Relaxed crystal structures

YSiTe3 (R-3), relaxed in r2SCAN+rVV10:
{"group": "R-3", "cell": {"a": 7.259, "c": 21.779}, "sites": [["Y", "6c", 0, 0, 0.3329], ["Si", "6c", 0, 0, 0.0529], ["Te", "18f", 0.3296, -0.0014, 0.0886]]}

GaThTe3 (R-3), relaxed in r2SCAN+rVV10:
{"group": "R-3", "cell": {"a": 7.622, "c": 21.323}, "sites": [["Th", "6c", 0, 0, 0.3335], ["Ga", "6c", 0, 0, 0.0559], ["Te", "18f", 0.3388, 0.0003, 0.0891]]}

LaSiTe3 (R-3), relaxed in r2SCAN+rVV10:
{"group": "R-3", "cell": {"a": 7.575, "c": 21.715}, "sites": [["La", "6c", 0, 0, 0.3229], ["Si", "6c", 0, 0, 0.0532], ["Te", "18f", 0.3012, -0.0283, 0.0898]]}

ScSiTe3 (P-1), relaxed in r2SCAN+rVV10:
{"group": "P-1", "cell": {"a": 7.141, "b": 7.149, "c": 7.833, "alpha": 90.91, "beta": 116.3, "gamma": 116.13}, "sites": [["Sc", "2i", 0.1712, 0.3283, 0.4992], ["Si", "2i", 0.321, 0.8395, 0.4424], ["Te", "2i", 0.0192, 0.0929, 0.7611], ["Te", "2i", 0.3234, 0.5673, 0.2381], ["Te", "2i", 0.3162, 0.7351, 0.748]]}

ScSiTeSe2 (P-1), relaxed in r2SCAN+rVV10:
{"group": "P-1", "cell": {"a": 6.717, "b": 6.638, "c": 7.823, "alpha": 113.01, "beta": 91.37, "gamma": 120.29}, "sites": [["Sc", "2i", 0.3276, 0.654, 0.0001], ["Si", "2i", 0.0438, 0.1042, 0.1631], ["Te", "2i", 0.4367, 0.1759, 0.2778], ["Se", "2i", 0.0745, 0.4914, 0.2419], ["Se", "2i", 0.7396, 0.8184, 0.243]]}

Sc2Si2Te3S3 (P1), relaxed in r2SCAN+rVV10:
{"group": "P1", "cell": {"a": 6.616, "b": 6.588, "c": 8.186, "alpha": 116.81, "beta": 89.52, "gamma": 120.21}, "sites": [["Sc", "1a", 0.3333, 0.6667, 0], ["Sc", "1a", 0.6662, 0.3327, -0.0049], ["Si", "1a", 0.0212, 0.1066, 0.1408], ["Si", "1a", 0.899, 0.8666, 0.8188], ["Te", "1a", 0.4204, 0.205, 0.2692], ["S", "1a", 0.0596, 0.4847, 0.2093], ["S", "1a", 0.7328, 0.8259, 0.2078], ["S", "1a", 0.5598, 0.8343, 0.7762], ["Te", "1a", 0.8881, 0.4403, 0.7116], ["Te", "1a", 0.2307, 0.1353, 0.7108]]}

Sc2Si2Te3Se3 (P1), relaxed in r2SCAN:
{"group": "P1", "cell": {"a": 6.79, "b": 6.78, "c": 8.395, "alpha": 115.25, "beta": 89.77, "gamma": 120.07}, "sites": [["Sc", "1a", 0.3333, 0.6667, 0], ["Sc", "1a", 0.6663, 0.3328, -0.0021], ["Si", "1a", 0.0295, 0.1008, 0.143], ["Si", "1a", 0.92, 0.883, 0.8329], ["Te", "1a", 0.4171, 0.1822, 0.257], ["Se", "1a", 0.0666, 0.4899, 0.2209], ["Se", "1a", 0.7325, 0.8197, 0.2205], ["Se", "1a", 0.566, 0.8386, 0.7701], ["Te", "1a", 0.9009, 0.4677, 0.7322], ["Te", "1a", 0.2441, 0.158, 0.7323]]}

Sc2Si2Te3Se2S (P1), relaxed in r2SCAN+rVV10:
{"group": "P1", "cell": {"a": 6.692, "b": 6.701, "c": 8.133, "alpha": 116.29, "beta": 89.16, "gamma": 120.01}, "sites": [["Sc", "1a", 0.3333, 0.6667, 0], ["Sc", "1a", 0.6615, 0.3222, -0.005], ["Si", "1a", 0.0273, 0.1045, 0.1543], ["Si", "1a", 0.9075, 0.8773, 0.8323], ["Te", "1a", 0.4198, 0.1904, 0.2708], ["Se", "1a", 0.0662, 0.4997, 0.2338], ["Se", "1a", 0.7277, 0.8187, 0.2333], ["S", "1a", 0.572, 0.8416, 0.7825], ["Te", "1a", 0.8955, 0.4572, 0.7214], ["Te", "1a", 0.2348, 0.1444, 0.722]]}
